Relaxed structures: P-3m1 MgCl2(0001) on Pnma ThS2(100)

10 cells of MgCl2(0001) on 3 of ThS2(100), with [5-4-10] along [011]; the film is strained by +0.9% and −2.9% in the plane and +1.1% along its normal. The learned potential PET-MAD placed the film on the substrate, for up to three pairs of terminations. DFT then relaxed up to 6 Å on each side of the interface, with the rest of the substrate held and the rest of the film rigid, and the same atoms of each slab alone.

The interface (80 Cl, 40 Mg, 84 S and 42 Th atoms), relaxed in r2SCAN+rVV10:
246
Lattice="4.2853 8.6242 0 -8.5707 8.6242 0 0 0 61.44" pbc="T T F"
S -3.214 6.883 6.525
S 1.071 6.883 6.525
S -3.214 15.507 6.525
S -1.073 4.222 7.049
S -5.359 12.846 7.049
S -1.073 12.846 7.049
Th -5.358 7.221 8.122
Th -1.073 7.221 8.122
Th 3.212 7.221 8.122
Th -3.217 3.412 8.457
Th 1.068 3.412 8.457
Th -3.217 12.036 8.457
S -7.498 9.302 8.716
S -3.212 9.302 8.716
S 1.073 9.302 8.716
S -3.216 5.776 9.897
S 1.07 5.776 9.897
S -3.216 14.4 9.897
S -1.074 2.836 10.402
S -5.359 11.46 10.402
S -1.074 11.46 10.402
S -5.356 8.03 10.956
S -1.071 8.03 10.956
S 3.215 8.03 10.956
Th -7.498 9.658 11.781
Th -3.213 9.658 11.781
Th 1.072 9.658 11.781
Th -1.071 5.377 11.95
Th -5.357 14.001 11.95
Th -1.071 14.001 11.95
S -3.214 3.708 12.646
S 1.071 3.708 12.646
S -3.214 12.332 12.646
S -3.214 7.197 13.453
S 1.071 7.197 13.453
S -3.214 15.821 13.453
S -1.071 1.428 13.871
S -5.357 10.052 13.871
S -1.071 10.052 13.871
S -1.071 4.916 14.678
S -5.357 13.54 14.678
S -1.071 13.54 14.678
Th -3.214 3.29 15.473
Th 1.071 3.29 15.473
Th -5.357 7.602 15.485
Th -1.071 7.602 15.485
Th 3.214 7.602 15.485
Th -3.214 11.915 15.473
S -7.499 9.228 16.28
S -3.214 9.228 16.28
S 1.071 9.228 16.28
S -3.214 5.74 17.087
S 1.071 5.74 17.087
S -3.214 14.364 17.087
S -1.071 2.884 17.506
S -5.357 11.508 17.506
S -1.071 11.508 17.506
S -5.357 8.02 18.312
S -1.071 8.02 18.312
S 3.214 8.02 18.312
Th -1.071 5.334 19.12
Th -7.499 9.646 19.108
Th -3.214 9.646 19.108
Th 1.071 9.646 19.108
Th -5.357 13.958 19.12
Th -1.071 13.958 19.12
S -3.214 3.708 19.915
S 1.071 3.708 19.915
S -3.214 12.332 19.915
S -3.214 7.197 20.722
S 1.071 7.197 20.722
S -3.214 15.821 20.722
S -1.071 1.428 21.14
S -5.357 10.052 21.14
S -1.071 10.052 21.14
S -1.071 4.916 21.947
S -5.357 13.54 21.947
S -1.071 13.54 21.947
Th -3.214 3.29 22.742
Th 1.071 3.29 22.742
Th -3.214 11.915 22.742
Th -5.357 7.602 22.754
Th -1.071 7.602 22.754
Th 3.214 7.602 22.754
S -7.499 9.228 23.55
S -3.214 9.228 23.55
S 1.071 9.228 23.55
S -3.214 5.74 24.356
S 1.071 5.74 24.356
S -3.214 14.364 24.356
S -1.071 2.884 24.775
S -5.357 11.508 24.775
S -1.071 11.508 24.775
S -5.357 8.02 25.582
S -1.071 8.02 25.582
S 3.214 8.02 25.582
Th -7.499 9.671 26.311
Th -3.213 9.672 26.311
Th 1.073 9.67 26.312
Th -1.069 5.328 26.459
Th -5.354 13.954 26.462
Th -1.07 13.951 26.455
S -3.211 3.706 27.275
S 1.074 3.707 27.276
S -3.212 12.329 27.277
S -3.21 7.173 27.857
S 1.071 7.175 27.863
S -3.213 15.8 27.859
S -1.072 1.438 28.364
S -5.353 10.067 28.375
S -1.068 10.063 28.373
S -5.348 13.622 29.447
S -1.064 13.609 29.443
S -1.069 4.984 29.455
Th -5.353 7.682 29.792
Th -1.072 7.684 29.801
Th 3.217 7.694 29.805
Th 1.088 2.942 30.124
Th -3.203 11.571 30.132
Th 1.079 11.556 30.125
S 1.067 8.635 31.14
S -7.486 8.65 31.127
S -3.216 8.656 31.129
S -1.054 2.723 31.706
S -5.345 11.428 31.728
S -1.061 11.394 31.726
Cl 0.555 6.175 34.642
Cl -6.264 7.907 34.64
Cl 3.14 8.777 34.637
Cl -4.569 13.943 34.613
Cl -2.036 3.621 34.744
Cl -2.847 7.04 34.675
Cl -0.277 9.637 34.694
Cl -3.688 10.491 34.676
Cl -7.172 11.355 34.675
Cl -1.134 13.106 34.712
Mg 2.001 4.732 36.025
Mg 1.155 8.188 36.036
Mg -5.702 9.92 36.025
Mg -3.139 12.504 36.046
Mg -3.993 15.953 36.009
Mg -0.572 2.151 36.061
Mg -1.429 5.604 36.097
Mg -4.85 6.474 36.081
Mg -2.268 9.057 36.062
Mg 0.284 11.641 36.109
Cl 0.026 4.161 37.45
Cl 2.587 6.734 37.4
Cl -0.835 7.606 37.444
Cl -4.274 8.481 37.436
Cl -7.695 9.318 37.415
Cl -5.133 11.927 37.418
Cl -2.583 14.518 37.429
Cl -3.428 5.04 37.488
Cl 1.737 10.173 37.456
Cl -1.71 11.065 37.461
Cl -1.952 3.537 40.542
Cl 0.619 6.125 40.542
Cl -2.809 6.987 40.542
Cl -6.237 7.849 40.542
Cl 3.19 8.712 40.542
Cl -0.238 9.574 40.542
Cl -3.666 10.437 40.542
Cl -7.094 11.299 40.542
Cl -1.095 13.024 40.542
Cl -4.523 13.886 40.542
Mg -0.517 2.092 41.922
Mg 2.054 4.679 41.922
Mg -1.374 5.542 41.922
Mg -4.802 6.404 41.922
Mg 1.197 8.129 41.922
Mg -2.231 8.991 41.922
Mg -5.659 9.854 41.922
Mg 0.34 11.579 41.922
Mg -3.088 12.441 41.922
Mg -3.945 15.891 41.922
Cl 0.061 4.096 43.301
Cl -3.367 4.958 43.301
Cl 2.632 6.683 43.301
Cl -0.796 7.545 43.301
Cl -4.224 8.408 43.301
Cl -7.652 9.27 43.301
Cl 1.775 10.133 43.301
Cl -1.653 10.995 43.301
Cl -5.081 11.858 43.301
Cl -2.51 14.445 43.301
Cl -1.952 3.537 46.452
Cl 0.619 6.125 46.452
Cl -2.809 6.987 46.452
Cl -6.237 7.849 46.452
Cl 3.19 8.712 46.452
Cl -0.238 9.574 46.452
Cl -3.666 10.437 46.452
Cl -7.094 11.299 46.452
Cl -1.095 13.024 46.452
Cl -4.523 13.886 46.452
Mg -0.517 2.092 47.832
Mg 2.054 4.679 47.832
Mg -1.374 5.542 47.832
Mg -4.802 6.404 47.832
Mg 1.197 8.129 47.832
Mg -2.231 8.991 47.832
Mg -5.659 9.854 47.832
Mg 0.34 11.579 47.832
Mg -3.088 12.441 47.832
Mg -3.945 15.891 47.832
Cl 0.061 4.096 49.211
Cl -3.367 4.958 49.211
Cl 2.632 6.683 49.211
Cl -0.796 7.545 49.211
Cl -4.224 8.408 49.211
Cl -7.652 9.27 49.211
Cl 1.775 10.133 49.211
Cl -1.653 10.995 49.211
Cl -5.081 11.858 49.211
Cl -2.51 14.445 49.211
Cl -1.904 3.487 52.289
Cl 0.668 6.074 52.289
Cl -2.761 6.937 52.289
Cl -6.189 7.799 52.289
Cl 3.239 8.661 52.289
Cl -0.189 9.524 52.289
Cl -3.618 10.386 52.289
Cl -7.046 11.249 52.289
Cl -1.046 12.973 52.289
Cl -4.475 13.836 52.289
Mg -0.467 2.042 53.667
Mg 2.104 4.629 53.667
Mg -1.324 5.491 53.667
Mg -4.753 6.354 53.667
Mg 1.247 8.079 53.667
Mg -2.182 8.941 53.667
Mg -5.61 9.803 53.667
Mg 0.39 11.528 53.667
Mg -3.039 12.391 53.667
Mg -3.896 15.84 53.667
Cl 0.108 4.048 55.054
Cl -3.32 4.91 55.054
Cl 2.679 6.635 55.054
Cl -0.749 7.497 55.054
Cl -4.177 8.36 55.054
Cl -7.606 9.222 55.054
Cl 1.822 10.085 55.054
Cl -1.606 10.947 55.054
Cl -5.034 11.809 55.054
Cl -2.463 14.397 55.054

The strained slab of P-3m1 MgCl2(0001) alone (80 Cl and 40 Mg atoms), relaxed in r2SCAN+rVV10:
120
Lattice="4.2853 8.6242 0 -8.5707 8.6242 0 0 0 33.6" pbc="T T F"
Cl -1.983 3.572 6.617
Cl 0.589 6.161 6.617
Cl -2.839 7.022 6.617
Cl -6.268 7.884 6.617
Cl 3.159 8.745 6.617
Cl -0.268 9.609 6.617
Cl -3.697 10.472 6.616
Cl -7.125 11.334 6.618
Cl -1.126 13.06 6.616
Cl -4.554 13.922 6.617
Mg -0.55 2.128 8.007
Mg 2.021 4.717 8.006
Mg -1.406 5.579 8.006
Mg -4.834 6.441 8.007
Mg 1.164 8.165 8.007
Mg -2.264 9.028 8.006
Mg -5.692 9.89 8.007
Mg 0.307 11.616 8.006
Mg -3.121 12.478 8.006
Mg -3.977 15.928 8.006
Cl 0.03 4.131 9.385
Cl -3.398 4.995 9.384
Cl 2.602 6.72 9.385
Cl -0.828 7.582 9.385
Cl -4.255 8.444 9.385
Cl -7.684 9.307 9.385
Cl 1.742 10.169 9.384
Cl -1.685 11.031 9.385
Cl -5.113 11.894 9.384
Cl -2.54 14.482 9.385
Cl -1.92 3.505 12.471
Cl 0.651 6.092 12.471
Cl -2.777 6.955 12.471
Cl -6.205 7.817 12.471
Cl 3.222 8.68 12.471
Cl -0.206 9.542 12.471
Cl -3.634 10.404 12.471
Cl -7.063 11.267 12.471
Cl -1.063 12.992 12.471
Cl -4.491 13.854 12.471
Mg -0.485 2.06 13.852
Mg 2.086 4.647 13.852
Mg -1.342 5.509 13.852
Mg -4.77 6.372 13.852
Mg 1.229 8.097 13.852
Mg -2.199 8.959 13.852
Mg -5.627 9.822 13.852
Mg 0.372 11.546 13.852
Mg -3.056 12.409 13.852
Mg -3.913 15.858 13.852
Cl 0.093 4.064 15.231
Cl -3.335 4.926 15.231
Cl 2.664 6.651 15.231
Cl -0.764 7.513 15.231
Cl -4.192 8.376 15.231
Cl -7.62 9.238 15.231
Cl 1.807 10.101 15.231
Cl -1.621 10.963 15.231
Cl -5.049 11.825 15.231
Cl -2.478 14.413 15.231
Cl -1.92 3.505 18.381
Cl 0.651 6.092 18.381
Cl -2.777 6.955 18.381
Cl -6.205 7.817 18.381
Cl 3.222 8.68 18.381
Cl -0.206 9.542 18.381
Cl -3.634 10.404 18.381
Cl -7.063 11.267 18.381
Cl -1.063 12.992 18.381
Cl -4.491 13.854 18.381
Mg -0.485 2.06 19.762
Mg 2.086 4.647 19.762
Mg -1.342 5.509 19.762
Mg -4.77 6.372 19.762
Mg 1.229 8.097 19.762
Mg -2.199 8.959 19.762
Mg -5.627 9.822 19.762
Mg 0.372 11.546 19.762
Mg -3.056 12.409 19.762
Mg -3.913 15.858 19.762
Cl 0.093 4.064 21.141
Cl -3.335 4.926 21.141
Cl 2.664 6.651 21.141
Cl -0.764 7.513 21.141
Cl -4.192 8.376 21.141
Cl -7.62 9.238 21.141
Cl 1.807 10.101 21.141
Cl -1.621 10.963 21.141
Cl -5.049 11.825 21.141
Cl -2.478 14.413 21.141
Cl -1.872 3.455 24.219
Cl 0.699 6.042 24.219
Cl -2.729 6.904 24.219
Cl -6.157 7.767 24.219
Cl 3.271 8.629 24.219
Cl -0.157 9.492 24.219
Cl -3.586 10.354 24.219
Cl -7.014 11.216 24.219
Cl -1.015 12.941 24.219
Cl -4.443 13.804 24.219
Mg -0.436 2.009 25.596
Mg 2.136 4.597 25.596
Mg -1.293 5.459 25.596
Mg -4.721 6.322 25.596
Mg 1.279 8.046 25.596
Mg -2.15 8.909 25.596
Mg -5.578 9.771 25.596
Mg 0.421 11.496 25.596
Mg -3.007 12.358 25.596
Mg -3.864 15.808 25.596
Cl 0.14 4.015 26.984
Cl -3.288 4.878 26.984
Cl 2.711 6.603 26.984
Cl -0.717 7.465 26.984
Cl -4.145 8.327 26.984
Cl -7.574 9.19 26.984
Cl 1.854 10.052 26.984
Cl -1.574 10.915 26.984
Cl -5.003 11.777 26.984
Cl -2.431 14.364 26.984
